Relaxed surfaces of GeMn2O6 (Pbcn)

Miller indices refer to the conventional cell with roughly a = 13.0 Å, b = 5.3 Å, c = 4.7 Å. A slab's termination, or an adsorbate's site, needn't be the most stable one. Unless it was free, the lattice is the bulk crystal's, which may come from another functional.

A (210) slab with H2O added as an adsorbate (Ge16H2Mn32O97), relaxed in r2SCAN with the first 40 atoms held:
147
Lattice="9.5679 0 0 0 16.6856 0 0 0 23.3257" pbc="T T F"
O 0.459 7.036 5.902
O 5.243 7.036 5.902
O 4.694 4.432 6.125
O 9.478 4.432 6.124
Mn 3.901 6.081 6.504
Mn 8.685 6.082 6.505
O 2.18 10.304 6.585
O 6.964 10.305 6.585
O 2.92 7.769 6.707
O 7.704 7.769 6.707
O 2.176 5.511 7.074
O 6.96 5.512 7.075
Ge 1.247 3.996 7.189
Ge 6.031 3.996 7.189
Mn 3.603 9.457 7.184
Mn 8.387 9.457 7.184
O 0.242 13.674 7.217
O 5.026 13.674 7.217
O 2.569 2.867 7.397
O 7.354 2.867 7.397
O 4.475 11.103 7.398
O 9.259 11.103 7.398
Mn 1.344 7.179 7.479
Mn 6.128 7.179 7.479
O 0.5 8.807 7.775
O 5.284 8.807 7.775
Ge 3.706 12.761 7.941
Ge 8.49 12.761 7.941
O 2.022 0.295 7.991
O 6.806 0.296 7.991
O 4.546 6.229 8.146
O 9.33 6.229 8.146
O 2.739 14.468 8.14
O 7.523 14.468 8.14
Mn 1.292 10.445 8.174
Mn 6.076 10.445 8.174
O 2.075 12.158 8.387
O 6.858 12.158 8.388
Mn 3.442 16.164 8.613
Mn 8.226 16.164 8.613
O 4.329 1.119 8.747
O 9.115 1.119 8.747
O 0.262 3.694 8.664
O 5.045 3.691 8.662
O 2.871 9.576 8.809
O 7.631 9.566 8.79
Ge 1.159 13.87 8.802
Ge 5.944 13.87 8.809
Mn 3.418 2.799 9.079
Mn 8.203 2.795 9.076
O 0.345 15.486 9.184
O 5.127 15.485 9.185
O 2.09 7.044 9.275
O 6.868 7.042 9.282
Mn 1.124 0.456 9.546
Mn 5.907 0.454 9.546
O 2.677 4.468 9.539
O 7.458 4.461 9.529
O 4.504 12.892 9.562
O 9.29 12.894 9.555
Ge 8.349 6.114 9.84
O 1.912 2.143 9.915
O 6.696 2.139 9.91
Ge 3.568 6.126 9.856
O 0.45 10.381 9.932
O 5.262 10.374 10.01
O 9.231 7.815 10.226
O 2.711 16.278 10.236
O 7.496 16.276 10.234
Mn 1.063 3.764 10.345
Mn 5.846 3.758 10.344
O 4.46 7.822 10.259
Mn 3.724 9.536 10.539
Mn 8.466 9.528 10.472
O 0.341 5.493 10.584
O 5.123 5.486 10.581
O 2.067 13.711 10.595
O 6.838 13.716 10.591
O 4.298 2.919 10.847
O 9.085 2.923 10.847
O 2.85 11.167 10.89
O 7.632 11.158 10.907
Ge 1.225 7.189 10.973
Ge 6.013 7.172 10.998
O 0.276 0.415 11.271
O 5.057 0.407 11.269
O 2.08 8.849 11.27
O 6.882 8.838 11.299
Mn 3.651 12.844 11.277
Mn 8.417 12.847 11.267
O 7.509 6.25 11.535
O 2.717 6.295 11.551
Mn 1.293 10.503 11.624
O 9.212 14.502 11.644
O 4.415 14.494 11.66
Mn 6.124 10.502 11.774
O 1.939 3.742 12.023
O 6.725 3.717 12.02
O 0.43 12.182 12.041
Ge 3.615 16.129 12.02
Ge 8.405 16.132 12.018
O 9.282 9.611 12.132
O 5.222 12.19 12.083
Mn 1.315 13.83 12.202
Mn 6.11 13.83 12.218
O 4.494 9.655 12.269
O 2.714 1.145 12.447
O 7.497 1.141 12.427
Mn 3.51 2.875 12.648
Mn 8.299 2.851 12.65
O 0.294 7.101 12.668
O 5.091 7.054 12.68
O 2.036 15.51 12.682
O 6.827 15.52 12.687
O 7.531 13.005 12.829
Ge 5.861 0.545 12.884
Ge 1.079 0.555 12.889
O 2.724 12.965 12.854
O 4.311 4.51 13.024
O 9.107 4.487 13.035
Mn 8.301 6.119 13.328
O 2.106 10.464 13.324
O 0.338 2.214 13.434
O 5.1 2.2 13.422
Mn 3.499 6.177 13.356
O 7.004 10.435 13.445
H 2.347 11.413 13.478
Mn 5.994 3.837 13.635
Mn 1.216 3.877 13.64
Ge 8.329 9.308 13.639
O 4.543 16.31 13.607
O 9.327 16.321 13.608
O 7.465 7.762 13.715
O 2.709 7.925 13.864
Ge 3.686 9.466 13.934
O 6.755 5.468 14.102
O 1.917 5.583 14.095
O 2.634 3.029 14.242
O 7.409 2.964 14.229
Mn 5.781 7.132 14.32
Mn 0.958 7.28 14.306
O 5.136 8.7 14.743
O 0.122 8.915 14.683
O 4.4 6.2 14.91
O 9.195 6.288 14.898
O 3.753 10.813 15.077
H 4.556 10.691 15.597

A (210) slab with H2O added as an adsorbate (Ge16H2Mn32O97), relaxed in r2SCAN with the first 40 atoms held:
147
Lattice="9.5679 0 0 0 16.6856 0 0 0 23.3257" pbc="T T F"
O 0.459 7.036 5.902
O 5.243 7.036 5.902
O 4.694 4.432 6.125
O 9.478 4.432 6.124
Mn 3.901 6.081 6.504
Mn 8.685 6.082 6.505
O 2.18 10.304 6.585
O 6.964 10.305 6.585
O 2.92 7.769 6.707
O 7.704 7.769 6.707
O 2.176 5.511 7.074
O 6.96 5.512 7.075
Ge 1.247 3.996 7.189
Ge 6.031 3.996 7.189
Mn 3.603 9.457 7.184
Mn 8.387 9.457 7.184
O 0.242 13.674 7.217
O 5.026 13.674 7.217
O 2.569 2.867 7.397
O 7.354 2.867 7.397
O 4.475 11.103 7.398
O 9.259 11.103 7.398
Mn 1.344 7.179 7.479
Mn 6.128 7.179 7.479
O 0.5 8.807 7.775
O 5.284 8.807 7.775
Ge 3.706 12.761 7.941
Ge 8.49 12.761 7.941
O 2.022 0.295 7.991
O 6.806 0.296 7.991
O 4.546 6.229 8.146
O 9.33 6.229 8.146
O 2.739 14.468 8.14
O 7.523 14.468 8.14
Mn 1.292 10.445 8.174
Mn 6.076 10.445 8.174
O 2.075 12.158 8.387
O 6.858 12.158 8.388
Mn 3.442 16.164 8.613
Mn 8.226 16.164 8.613
O 0.254 3.694 8.661
O 5.041 3.693 8.662
O 4.328 1.119 8.753
O 9.113 1.118 8.77
O 2.863 9.573 8.797
O 7.647 9.573 8.797
Ge 1.16 13.869 8.81
Ge 5.945 13.866 8.809
Mn 3.411 2.792 9.072
Mn 8.199 2.791 9.08
O 0.341 15.486 9.194
O 5.131 15.485 9.182
O 2.085 7.041 9.279
O 6.869 7.042 9.28
Mn 5.912 0.451 9.543
O 2.668 4.461 9.534
O 7.452 4.463 9.535
Mn 1.117 0.449 9.583
O 4.509 12.889 9.557
O 9.294 12.887 9.556
Ge 3.561 6.112 9.842
Ge 8.345 6.115 9.843
O 1.904 2.144 9.904
O 6.69 2.142 9.913
O 0.491 10.377 9.975
O 5.275 10.377 9.975
O 4.451 7.811 10.235
O 9.235 7.812 10.235
O 2.708 16.258 10.231
O 7.5 16.282 10.235
Mn 1.05 3.755 10.342
Mn 5.841 3.761 10.341
Mn 3.727 9.541 10.48
Mn 8.51 9.542 10.48
O 0.327 5.487 10.589
O 5.113 5.488 10.588
O 2.069 13.703 10.592
O 6.854 13.712 10.588
O 4.29 2.922 10.846
O 9.074 2.916 10.852
O 2.873 11.157 10.912
O 7.656 11.158 10.912
Ge 1.219 7.185 10.978
Ge 6.003 7.187 10.979
O 0.32 0.401 11.339
O 5.062 0.404 11.265
O 2.112 8.835 11.29
O 6.895 8.837 11.291
Mn 3.657 12.848 11.281
Mn 8.441 12.851 11.281
O 2.694 6.255 11.542
O 7.478 6.258 11.544
O 4.431 14.507 11.649
O 9.22 14.495 11.644
Mn 1.365 10.504 11.747
Mn 6.149 10.507 11.747
O 1.913 3.725 12.026
O 6.704 3.724 12.024
Ge 3.596 16.139 11.957
Ge 8.432 16.137 12.032
O 0.448 12.176 12.078
O 5.237 12.183 12.075
O 4.522 9.607 12.163
O 9.306 9.604 12.163
Mn 1.336 13.815 12.213
Mn 6.118 13.829 12.207
O 2.705 1.159 12.329
O 7.486 1.148 12.437
Mn 3.49 2.838 12.608
Mn 8.276 2.843 12.656
O 0.232 7.069 12.679
O 5.014 7.068 12.677
O 2.058 15.496 12.696
O 6.813 15.532 12.682
O 2.756 12.992 12.834
O 7.536 13.013 12.834
Ge 5.857 0.524 12.878
O 4.275 4.485 13.041
O 9.069 4.491 13.046
Ge 1.128 0.484 13.075
Mn 3.434 6.113 13.341
Mn 8.217 6.121 13.344
O 5.083 2.188 13.416
O 2.207 10.427 13.43
O 6.993 10.432 13.43
O 0.297 2.2 13.456
Mn 1.164 3.842 13.631
Mn 5.956 3.84 13.63
Ge 3.53 9.298 13.634
Ge 8.315 9.302 13.635
O 4.489 16.335 13.607
O 9.278 16.275 13.629
O 2.602 7.782 13.75
O 7.385 7.785 13.75
O 1.856 5.523 14.115
O 6.641 5.526 14.112
O 2.611 2.983 14.246
O 7.377 2.996 14.239
Mn 0.878 7.215 14.319
Mn 5.659 7.213 14.318
H 2.962 0.104 14.625
O 0.083 8.863 14.701
O 4.865 8.861 14.701
O 2.091 0.539 14.809
H 2.334 1.518 14.833
O 4.319 6.254 14.919
O 9.102 6.26 14.922

A (210) slab with H2O added as an adsorbate (Ge16H2Mn32O97), relaxed in r2SCAN with the first 40 atoms held:
147
Lattice="9.5679 0 0 0 16.6856 0 0 0 23.3257" pbc="T T F"
O 0.459 7.036 5.902
O 5.243 7.036 5.902
O 4.694 4.432 6.125
O 9.478 4.432 6.124
Mn 3.901 6.081 6.504
Mn 8.685 6.082 6.505
O 2.18 10.304 6.585
O 6.964 10.305 6.585
O 2.92 7.769 6.707
O 7.704 7.769 6.707
O 2.176 5.511 7.074
O 6.96 5.512 7.075
Ge 1.247 3.996 7.189
Ge 6.031 3.996 7.189
Mn 3.603 9.457 7.184
Mn 8.387 9.457 7.184
O 0.242 13.674 7.217
O 5.026 13.674 7.217
O 2.569 2.867 7.397
O 7.354 2.867 7.397
O 4.475 11.103 7.398
O 9.259 11.103 7.398
Mn 1.344 7.179 7.479
Mn 6.128 7.179 7.479
O 0.5 8.807 7.775
O 5.284 8.807 7.775
Ge 3.706 12.761 7.941
Ge 8.49 12.761 7.941
O 2.022 0.295 7.991
O 6.806 0.296 7.991
O 4.546 6.229 8.146
O 9.33 6.229 8.146
O 2.739 14.468 8.14
O 7.523 14.468 8.14
Mn 1.292 10.445 8.174
Mn 6.076 10.445 8.174
O 2.075 12.158 8.387
O 6.858 12.158 8.388
Mn 3.442 16.164 8.613
Mn 8.226 16.164 8.613
O 4.326 1.121 8.749
O 9.111 1.124 8.746
O 0.256 3.695 8.663
O 5.04 3.693 8.662
O 2.861 9.572 8.796
O 7.647 9.572 8.796
Ge 1.157 13.863 8.807
Ge 5.956 13.858 8.842
Mn 3.413 2.795 9.077
Mn 8.196 2.796 9.078
O 0.342 15.488 9.181
O 5.127 15.489 9.174
O 2.084 7.042 9.28
O 6.868 7.041 9.28
Mn 1.115 0.456 9.541
Mn 5.906 0.451 9.54
O 2.667 4.463 9.534
O 7.45 4.464 9.535
O 4.504 12.88 9.557
O 9.289 12.893 9.555
Ge 3.56 6.115 9.843
Ge 8.345 6.117 9.844
O 1.905 2.142 9.913
O 6.688 2.142 9.912
O 0.488 10.38 9.975
O 5.27 10.372 9.971
O 4.449 7.809 10.234
O 9.234 7.813 10.236
O 2.703 16.278 10.233
O 7.491 16.277 10.234
Mn 1.052 3.761 10.344
Mn 5.835 3.76 10.344
Mn 3.721 9.539 10.479
Mn 8.508 9.545 10.481
O 0.327 5.489 10.59
O 5.11 5.487 10.59
O 2.064 13.709 10.593
O 6.826 13.708 10.622
O 4.287 2.922 10.851
O 9.072 2.925 10.85
O 2.869 11.16 10.911
O 7.645 11.157 10.908
Ge 1.218 7.19 10.98
Ge 6.002 7.187 10.979
O 0.268 0.412 11.267
O 5.042 0.413 11.274
O 2.107 8.839 11.292
O 6.893 8.834 11.289
Mn 3.659 12.852 11.268
Mn 8.397 12.864 11.274
O 2.692 6.257 11.545
O 7.477 6.257 11.544
O 4.427 14.512 11.601
Mn 1.359 10.514 11.747
Mn 6.141 10.502 11.742
O 9.212 14.501 11.651
O 1.919 3.725 12.028
O 6.7 3.729 12.028
Ge 3.598 16.121 11.973
Ge 8.397 16.119 12.013
O 0.449 12.182 12.073
O 5.213 12.156 12.068
O 4.517 9.593 12.158
O 9.301 9.612 12.164
Mn 1.325 13.814 12.211
Mn 6.082 13.805 12.331
O 2.706 1.137 12.436
O 7.491 1.155 12.421
Mn 3.487 2.853 12.649
Mn 8.274 2.859 12.646
O 0.229 7.072 12.68
O 5.014 7.066 12.679
O 2.037 15.516 12.692
O 6.817 15.544 12.699
O 2.769 13.018 12.848
Ge 1.07 0.539 12.882
Ge 5.863 0.548 12.872
O 7.553 12.99 12.852
O 9.065 4.494 13.049
O 4.28 4.488 13.052
Mn 3.432 6.118 13.345
Mn 8.217 6.121 13.344
O 0.305 2.198 13.424
O 5.09 2.188 13.428
O 2.212 10.438 13.432
O 6.981 10.428 13.427
Mn 1.177 3.843 13.64
Mn 5.962 3.841 13.641
Ge 3.527 9.299 13.63
Ge 8.308 9.306 13.634
O 4.523 16.318 13.613
O 9.315 16.318 13.608
O 2.598 7.785 13.75
O 7.382 7.786 13.751
O 1.856 5.529 14.119
O 6.641 5.526 14.117
H 4.402 13.403 14.057
O 5.23 13.913 14.126
H 4.929 14.884 14.122
O 2.599 2.991 14.238
O 7.385 2.994 14.238
Mn 0.873 7.219 14.321
Mn 5.658 7.216 14.32
O 0.078 8.868 14.7
O 4.862 8.865 14.699
O 4.316 6.261 14.923
O 9.099 6.264 14.923

A (210) slab with H2O added as an adsorbate (Ge16H2Mn32O97), relaxed in r2SCAN with the first 40 atoms held:
147
Lattice="9.5679 0 0 0 16.6856 0 0 0 23.3257" pbc="T T F"
O 0.459 7.036 5.902
O 5.243 7.036 5.902
O 4.694 4.432 6.125
O 9.478 4.432 6.124
Mn 3.901 6.081 6.504
Mn 8.685 6.082 6.505
O 2.18 10.304 6.585
O 6.964 10.305 6.585
O 2.92 7.769 6.707
O 7.704 7.769 6.707
O 2.176 5.511 7.074
O 6.96 5.512 7.075
Ge 1.247 3.996 7.189
Ge 6.031 3.996 7.189
Mn 3.603 9.457 7.184
Mn 8.387 9.457 7.184
O 0.242 13.674 7.217
O 5.026 13.674 7.217
O 2.569 2.867 7.397
O 7.354 2.867 7.397
O 4.475 11.103 7.398
O 9.259 11.103 7.398
Mn 1.344 7.179 7.479
Mn 6.128 7.179 7.479
O 0.5 8.807 7.775
O 5.284 8.807 7.775
Ge 3.706 12.761 7.941
Ge 8.49 12.761 7.941
O 2.022 0.295 7.991
O 6.806 0.296 7.991
O 4.546 6.229 8.146
O 9.33 6.229 8.146
O 2.739 14.468 8.14
O 7.523 14.468 8.14
Mn 1.292 10.445 8.174
Mn 6.076 10.445 8.174
O 2.075 12.158 8.387
O 6.858 12.158 8.388
Mn 3.442 16.164 8.613
Mn 8.226 16.164 8.613
O 4.329 1.12 8.747
O 9.111 1.12 8.748
O 0.255 3.695 8.661
O 5.049 3.692 8.671
O 2.863 9.572 8.796
O 7.646 9.573 8.796
Ge 1.16 13.868 8.808
Ge 5.944 13.867 8.808
Mn 3.42 2.798 9.076
Mn 8.197 2.795 9.081
O 0.343 15.486 9.182
O 5.127 15.486 9.179
O 2.087 7.04 9.283
O 6.871 7.043 9.28
Mn 1.121 0.455 9.544
Mn 5.905 0.453 9.545
O 2.67 4.464 9.537
O 7.452 4.464 9.539
O 4.509 12.887 9.556
O 9.293 12.888 9.557
Ge 3.564 6.109 9.839
Ge 8.344 6.11 9.845
O 1.906 2.142 9.911
O 6.693 2.139 9.922
O 0.49 10.378 9.974
O 5.274 10.377 9.974
O 4.45 7.811 10.236
O 9.234 7.813 10.233
O 2.707 16.277 10.234
O 7.493 16.275 10.235
Mn 1.047 3.755 10.342
Mn 5.85 3.756 10.374
Mn 3.725 9.54 10.479
Mn 8.509 9.541 10.479
O 0.328 5.489 10.591
O 5.115 5.492 10.59
O 2.067 13.708 10.591
O 6.852 13.707 10.59
O 4.285 2.915 10.85
O 9.068 2.927 10.848
O 2.871 11.157 10.91
O 7.655 11.158 10.91
Ge 1.216 7.187 10.977
Ge 6.003 7.183 10.975
O 0.265 0.415 11.266
O 5.048 0.404 11.264
O 2.11 8.836 11.29
O 6.894 8.836 11.29
Mn 3.655 12.847 11.279
Mn 8.44 12.848 11.28
O 2.693 6.258 11.547
O 7.478 6.26 11.546
O 4.432 14.498 11.641
O 9.217 14.5 11.645
Mn 1.363 10.507 11.745
Mn 6.147 10.506 11.744
O 1.91 3.724 12.028
Ge 3.611 16.118 12.013
Ge 8.4 16.122 12.015
O 6.677 3.723 12.06
O 0.449 12.179 12.077
O 5.232 12.178 12.076
O 4.521 9.606 12.161
O 9.304 9.606 12.161
Mn 1.334 13.823 12.212
Mn 6.118 13.82 12.212
O 2.702 1.144 12.436
O 7.479 1.14 12.438
Mn 3.492 2.859 12.627
Mn 8.233 2.863 12.655
O 0.23 7.07 12.677
O 5.013 7.074 12.682
O 2.033 15.518 12.683
O 6.822 15.514 12.684
O 2.754 13.005 12.834
O 7.538 13.004 12.834
Ge 1.067 0.55 12.882
Ge 5.851 0.53 12.878
O 4.27 4.503 13.003
O 9.059 4.492 13.06
Mn 3.427 6.121 13.325
Mn 8.213 6.117 13.346
O 0.302 2.2 13.427
O 5.068 2.177 13.41
O 2.207 10.434 13.429
O 6.989 10.436 13.428
Mn 1.168 3.836 13.637
Ge 3.531 9.306 13.633
Ge 8.313 9.311 13.633
O 4.532 16.3 13.604
O 9.319 16.316 13.606
O 2.602 7.789 13.747
Mn 5.923 3.82 13.75
O 7.382 7.793 13.751
O 1.859 5.531 14.114
O 6.642 5.544 14.131
O 2.614 3.004 14.251
O 7.392 2.975 14.258
Mn 0.874 7.221 14.316
Mn 5.671 7.226 14.313
O 0.079 8.87 14.699
O 4.869 8.869 14.699
O 4.306 6.276 14.942
O 9.103 6.268 14.923
H 4.192 3.344 15.39
O 5.018 3.855 15.521
H 4.708 4.809 15.526

A (210) slab with NH3 added as an adsorbate (Ge16H3Mn32NO96), relaxed in r2SCAN with the first 40 atoms held:
148
Lattice="9.5679 0 0 0 16.6856 0 0 0 23.3257" pbc="T T F"
O 0.459 7.036 5.902
O 5.243 7.036 5.902
O 4.694 4.432 6.125
O 9.478 4.432 6.124
Mn 3.901 6.081 6.504
Mn 8.685 6.082 6.505
O 2.18 10.304 6.585
O 6.964 10.305 6.585
O 2.92 7.769 6.707
O 7.704 7.769 6.707
O 2.176 5.511 7.074
O 6.96 5.512 7.075
Ge 1.247 3.996 7.189
Ge 6.031 3.996 7.189
Mn 3.603 9.457 7.184
Mn 8.387 9.457 7.184
O 0.242 13.674 7.217
O 5.026 13.674 7.217
O 2.569 2.867 7.397
O 7.354 2.867 7.397
O 4.475 11.103 7.398
O 9.259 11.103 7.398
Mn 1.344 7.179 7.479
Mn 6.128 7.179 7.479
O 0.5 8.807 7.775
O 5.284 8.807 7.775
Ge 3.706 12.761 7.941
Ge 8.49 12.761 7.941
O 2.022 0.295 7.991
O 6.806 0.296 7.991
O 4.546 6.229 8.146
O 9.33 6.229 8.146
O 2.739 14.468 8.14
O 7.523 14.468 8.14
Mn 1.292 10.445 8.174
Mn 6.076 10.445 8.174
O 2.075 12.158 8.387
O 6.858 12.158 8.388
Mn 3.442 16.164 8.613
Mn 8.226 16.164 8.613
O 4.328 1.12 8.749
O 9.112 1.12 8.748
O 0.255 3.693 8.662
O 5.039 3.693 8.662
O 2.863 9.573 8.796
O 7.647 9.573 8.796
Ge 1.161 13.866 8.808
Ge 5.945 13.866 8.808
Mn 3.412 2.795 9.078
Mn 8.196 2.795 9.078
O 0.344 15.485 9.182
O 5.128 15.486 9.182
O 2.073 7.041 9.29
O 6.868 7.042 9.277
Mn 1.121 0.453 9.545
Mn 5.906 0.453 9.545
O 2.664 4.461 9.532
O 7.45 4.463 9.534
O 4.509 12.889 9.557
O 9.293 12.889 9.557
Ge 3.55 6.119 9.841
Ge 8.345 6.117 9.845
O 1.905 2.14 9.912
O 6.688 2.142 9.914
O 0.491 10.38 9.973
O 5.275 10.377 9.971
O 4.449 7.811 10.237
O 9.234 7.812 10.232
O 2.71 16.277 10.235
O 7.494 16.278 10.235
Mn 1.05 3.759 10.343
Mn 5.834 3.761 10.343
Mn 3.726 9.54 10.475
Mn 8.513 9.538 10.478
O 0.323 5.484 10.594
O 5.106 5.489 10.587
O 2.07 13.708 10.591
O 6.854 13.709 10.591
O 4.287 2.923 10.852
O 9.07 2.921 10.852
O 2.875 11.159 10.912
O 7.659 11.159 10.91
Ge 1.197 7.181 11.023
Ge 6.004 7.183 10.975
O 0.269 0.411 11.269
O 5.053 0.412 11.269
O 2.109 8.84 11.281
O 6.896 8.836 11.288
Mn 3.657 12.847 11.28
Mn 8.441 12.847 11.28
O 2.691 6.247 11.544
O 7.479 6.26 11.543
O 4.435 14.5 11.646
O 9.219 14.501 11.646
Mn 1.365 10.504 11.744
Mn 6.153 10.505 11.744
O 1.92 3.721 12.024
O 6.703 3.73 12.025
Ge 3.619 16.119 12.016
Ge 8.402 16.121 12.017
O 0.451 12.18 12.078
O 5.235 12.18 12.077
O 4.528 9.605 12.157
O 9.309 9.608 12.161
Mn 1.336 13.821 12.212
Mn 6.121 13.821 12.212
O 2.706 1.142 12.437
O 7.49 1.145 12.44
Mn 8.273 2.859 12.65
Mn 3.491 2.853 12.651
O 0.238 7.082 12.707
O 5.015 7.068 12.678
O 2.04 15.518 12.688
O 6.824 15.519 12.688
O 2.756 13.004 12.836
O 7.54 13.005 12.836
Ge 1.074 0.539 12.882
Ge 5.858 0.541 12.883
O 9.071 4.496 13.048
O 4.28 4.494 13.054
Mn 3.426 6.121 13.331
Mn 8.248 6.137 13.347
O 0.304 2.197 13.426
O 5.092 2.2 13.429
O 2.211 10.429 13.432
O 6.993 10.427 13.424
Mn 1.179 3.841 13.632
Mn 5.963 3.851 13.636
Ge 3.535 9.298 13.617
Ge 8.322 9.301 13.635
O 4.538 16.313 13.61
O 9.322 16.313 13.61
O 2.6 7.786 13.683
O 7.382 7.789 13.756
O 1.868 5.518 14.116
O 6.64 5.537 14.117
O 2.599 2.989 14.24
O 7.386 3.005 14.241
Mn 5.665 7.211 14.314
Mn 0.905 7.224 14.417
O 0.056 8.899 14.742
O 4.846 8.863 14.716
O 4.299 6.28 14.939
O 9.088 6.255 14.945
H 2.733 7.004 16.157
N 1.753 7.277 16.273
H 1.69 8.209 16.667
H 1.286 6.624 16.892

A (210) slab with NH3 added as an adsorbate (Ge16H3Mn32NO96), relaxed in r2SCAN with the first 40 atoms held:
148
Lattice="9.5679 0 0 0 16.6856 0 0 0 23.3257" pbc="T T F"
O 0.459 7.036 5.902
O 5.243 7.036 5.902
O 4.694 4.432 6.125
O 9.478 4.432 6.124
Mn 3.901 6.081 6.504
Mn 8.685 6.082 6.505
O 2.18 10.304 6.585
O 6.964 10.305 6.585
O 2.92 7.769 6.707
O 7.704 7.769 6.707
O 2.176 5.511 7.074
O 6.96 5.512 7.075
Ge 1.247 3.996 7.189
Ge 6.031 3.996 7.189
Mn 3.603 9.457 7.184
Mn 8.387 9.457 7.184
O 0.242 13.674 7.217
O 5.026 13.674 7.217
O 2.569 2.867 7.397
O 7.354 2.867 7.397
O 4.475 11.103 7.398
O 9.259 11.103 7.398
Mn 1.344 7.179 7.479
Mn 6.128 7.179 7.479
O 0.5 8.807 7.775
O 5.284 8.807 7.775
Ge 3.706 12.761 7.941
Ge 8.49 12.761 7.941
O 2.022 0.295 7.991
O 6.806 0.296 7.991
O 4.546 6.229 8.146
O 9.33 6.229 8.146
O 2.739 14.468 8.14
O 7.523 14.468 8.14
Mn 1.292 10.445 8.174
Mn 6.076 10.445 8.174
O 2.075 12.158 8.387
O 6.858 12.158 8.388
Mn 3.442 16.164 8.613
Mn 8.226 16.164 8.613
O 0.255 3.692 8.661
O 5.04 3.693 8.661
O 4.328 1.119 8.751
O 9.113 1.117 8.774
O 2.863 9.573 8.797
O 7.647 9.573 8.797
Ge 1.16 13.869 8.809
Ge 5.945 13.867 8.808
Mn 3.412 2.791 9.073
Mn 8.199 2.791 9.081
O 0.342 15.486 9.196
O 5.131 15.485 9.182
O 2.085 7.041 9.279
O 6.869 7.042 9.28
Mn 5.911 0.451 9.543
O 2.667 4.461 9.533
O 7.452 4.462 9.535
Mn 1.119 0.449 9.588
O 4.511 12.888 9.556
O 9.295 12.885 9.556
Ge 3.56 6.111 9.841
Ge 8.345 6.113 9.843
O 1.906 2.142 9.909
O 6.689 2.142 9.913
O 0.491 10.376 9.974
O 5.275 10.377 9.975
O 4.451 7.811 10.234
O 9.235 7.811 10.234
O 2.711 16.262 10.234
O 7.501 16.283 10.235
Mn 1.05 3.754 10.342
Mn 5.838 3.76 10.342
Mn 3.727 9.54 10.479
Mn 8.51 9.541 10.479
O 0.327 5.487 10.589
O 5.112 5.488 10.588
O 2.073 13.7 10.586
O 6.856 13.71 10.585
O 4.289 2.921 10.848
O 9.073 2.917 10.853
O 2.874 11.156 10.911
O 7.656 11.158 10.911
Ge 1.218 7.185 10.977
Ge 6.002 7.187 10.978
O 0.328 0.401 11.35
O 5.057 0.408 11.264
O 2.112 8.835 11.29
O 6.895 8.837 11.292
Mn 3.661 12.847 11.28
Mn 8.441 12.85 11.279
O 2.693 6.255 11.543
O 7.477 6.259 11.545
O 4.432 14.506 11.645
O 9.225 14.493 11.638
Mn 1.365 10.504 11.746
Mn 6.149 10.508 11.746
O 1.912 3.723 12.02
O 6.701 3.724 12.023
Ge 3.598 16.138 11.97
Ge 8.437 16.135 12.024
O 0.448 12.173 12.076
O 5.238 12.183 12.075
O 4.522 9.607 12.162
O 9.306 9.604 12.162
Mn 1.339 13.813 12.204
Mn 6.12 13.832 12.202
O 2.71 1.149 12.373
O 7.489 1.15 12.436
Mn 3.486 2.838 12.621
Mn 8.275 2.847 12.655
O 0.229 7.072 12.677
O 5.014 7.071 12.677
O 2.056 15.485 12.694
O 6.819 15.529 12.667
O 2.757 12.99 12.832
O 7.538 13.015 12.833
Ge 5.861 0.526 12.871
O 4.278 4.489 13.039
O 9.062 4.496 13.044
Ge 1.127 0.49 13.101
Mn 3.434 6.114 13.34
Mn 8.215 6.122 13.343
O 5.083 2.188 13.421
O 2.207 10.429 13.431
O 6.993 10.435 13.431
O 0.288 2.208 13.461
Mn 1.165 3.85 13.624
Mn 5.954 3.841 13.628
Ge 3.531 9.3 13.632
Ge 8.314 9.303 13.633
O 4.517 16.317 13.605
O 9.265 16.265 13.631
O 2.602 7.785 13.75
O 7.383 7.788 13.752
O 1.854 5.533 14.113
O 6.64 5.528 14.114
O 2.604 3.013 14.239
O 7.375 2.997 14.242
Mn 0.876 7.218 14.316
Mn 5.659 7.214 14.317
O 0.08 8.868 14.703
O 4.863 8.864 14.704
H 2.924 16.667 14.776
N 2.008 0.43 14.905
O 4.318 6.256 14.921
O 9.102 6.263 14.922
H 2.184 1.394 15.197
H 1.438 16.611 15.574
